Relaxed structures: MgS/Cd0.125Mg0.875S0.9375Se0.0625 on Cd0.125Mg0.875S0.9375Se0.0625(001)

Each layer is strained to the substrate's lattice, and an alloy is one quasirandom cell.

Bulk MgS, strained in its (001) plane (MgS), relaxed in r2SCAN+rVV10:
{"group": "I-4m2", "cell": {"a": 4.025, "c": 5.589}, "sites": [["Mg", "2d", 0, 0.5, 0.75], ["S", "2b", 0, 0, 0.5]]}

Bulk Cd0.125Mg0.875S0.9375Se0.0625, strained in its (001) plane (2 Cd, 14 Mg, 15 S and 1 Se atoms), relaxed in r2SCAN+rVV10:
32
Lattice="8.0497 0 0 0 8.0497 0 0 0 11.3884" pbc="T T T"
Mg 0.003 4.028 0.686
Mg 4.019 4.086 0.746
Mg 0.006 8.047 0.696
Mg 4.019 7.988 0.756
S 2.001 4.033 2.129
S 6.048 4.104 2.089
S 1.998 8.039 2.147
S 6.053 7.983 2.108
Mg 2.014 2.016 3.53
Cd 6.017 2.027 3.543
Mg 2.017 6.03 3.554
Mg 6.036 6.035 3.583
S 0.007 5.961 4.936
S 3.956 2.02 5.028
S 0.055 2.069 4.982
S 4.022 6.033 4.985
Mg 0.003 4.03 6.429
Mg 4.022 4.032 6.428
Cd 0.013 8.022 6.4
Mg 4.023 8.044 6.399
S 2.005 4.047 7.834
S 6.044 4.042 7.824
S 2.072 8.034 7.874
S 5.988 8.035 7.857
Mg 1.957 2.021 9.21
Mg 6.095 2.018 9.206
Mg 2.014 6.035 9.277
Mg 6.036 6.034 9.275
S -0.001 2.011 10.674
Se 4.028 2.013 10.683
S 0.003 6.041 10.669
S 4.022 6.037 10.676

A superlattice of the two layers (3 Cd, 45 Mg, 47 S and 1 Se atoms), relaxed in r2SCAN:
96
Lattice="8.0497 0 0 0 8.0497 0 0 0 33.8531" pbc="T T T"
Mg 0.008 4.032 0.701
Mg 4.015 4.036 0.689
Mg 0.008 8.045 0.707
Mg 4.015 8.038 0.69
S 2.015 4.033 2.106
S 6.033 4.026 2.084
S 2.016 8.041 2.107
S 6.033 8.048 2.085
Mg 2.014 2.013 3.493
Mg 6.035 2.013 3.485
Mg 2.013 6.036 3.508
Mg 6.036 6.036 3.488
S 4.027 2.012 4.891
S 8.047 2.012 4.887
S 4.03 6.037 4.897
S 8.044 6.037 4.894
Mg 4.026 0.001 6.292
Mg 8.048 0.001 6.29
Mg 4.026 4.023 6.291
Mg 8.048 4.023 6.289
S 2.012 0 7.688
S 6.037 0 7.69
S 2.012 4.025 7.687
S 6.037 4.024 7.689
Mg 2.013 2.013 9.086
Mg 6.037 2.013 9.086
Mg 2.013 6.037 9.087
Mg 6.037 6.037 9.087
S 4.026 2.013 10.484
S 8.049 2.013 10.482
S 0 6.036 10.485
S 4.025 6.036 10.486
Mg 4.027 0.001 11.883
Mg 8.047 0.002 11.88
Mg 4.027 4.023 11.886
Mg 8.047 4.023 11.884
S 2.011 0.006 13.273
S 6.039 0.002 13.283
S 2.011 4.019 13.278
S 6.039 4.022 13.288
Mg 2.013 2.01 14.684
Mg 6.038 2.01 14.692
Mg 2.009 6.04 14.662
Mg 6.041 6.039 14.682
S 0.004 2.01 16.093
S 4.022 2.007 16.082
S 0.011 6.041 16.073
S 4.014 6.043 16.061
Mg 0.015 4.032 17.479
Mg 4.01 4.033 17.459
Mg 0.014 8.043 17.489
Mg 4.011 8.041 17.48
S 6.026 4.091 18.83
S 2.018 -0.001 18.911
S 2.025 4.023 18.889
S 6.032 7.99 18.854
Mg 2.027 2.02 20.304
Cd 6.014 2.025 20.31
Mg 2.033 6.027 20.306
Mg 6.017 6.031 20.315
S 0.059 2.075 21.743
S 0.001 5.97 21.667
S 4.024 6.035 21.748
S 3.959 2.014 21.807
Mg 0.004 4.049 23.174
Mg 4.018 4.039 23.188
Cd 0.008 8.021 23.162
Mg 4.021 8.035 23.176
S 2.002 4.045 24.591
S 6.046 4.041 24.58
S 2.069 8.031 24.647
S 5.986 8.034 24.634
Mg 1.962 2.026 25.981
Mg 6.09 2.025 25.979
Mg 2.017 6.024 26.039
Mg 6.032 6.024 26.039
S 0.001 2.016 27.446
S 0.004 6.034 27.432
S 4.02 6.027 27.449
Se 4.026 2.022 27.466
Mg 0.012 8.041 28.846
Mg 0.012 4.033 28.853
Mg 4.013 4.092 28.931
Mg 4.013 7.982 28.913
S 1.991 4.038 30.313
S 6.059 4.102 30.262
S 1.994 8.037 30.304
S 6.056 7.975 30.254
Mg 2.006 2.01 31.696
Cd 6.038 2.012 31.707
Mg 1.995 6.04 31.73
Mg 6.053 6.041 31.744
S 4.022 6.038 33.121
S 0.063 2.01 33.18
S 3.958 2.012 33.169
S 0.002 6.041 33.153
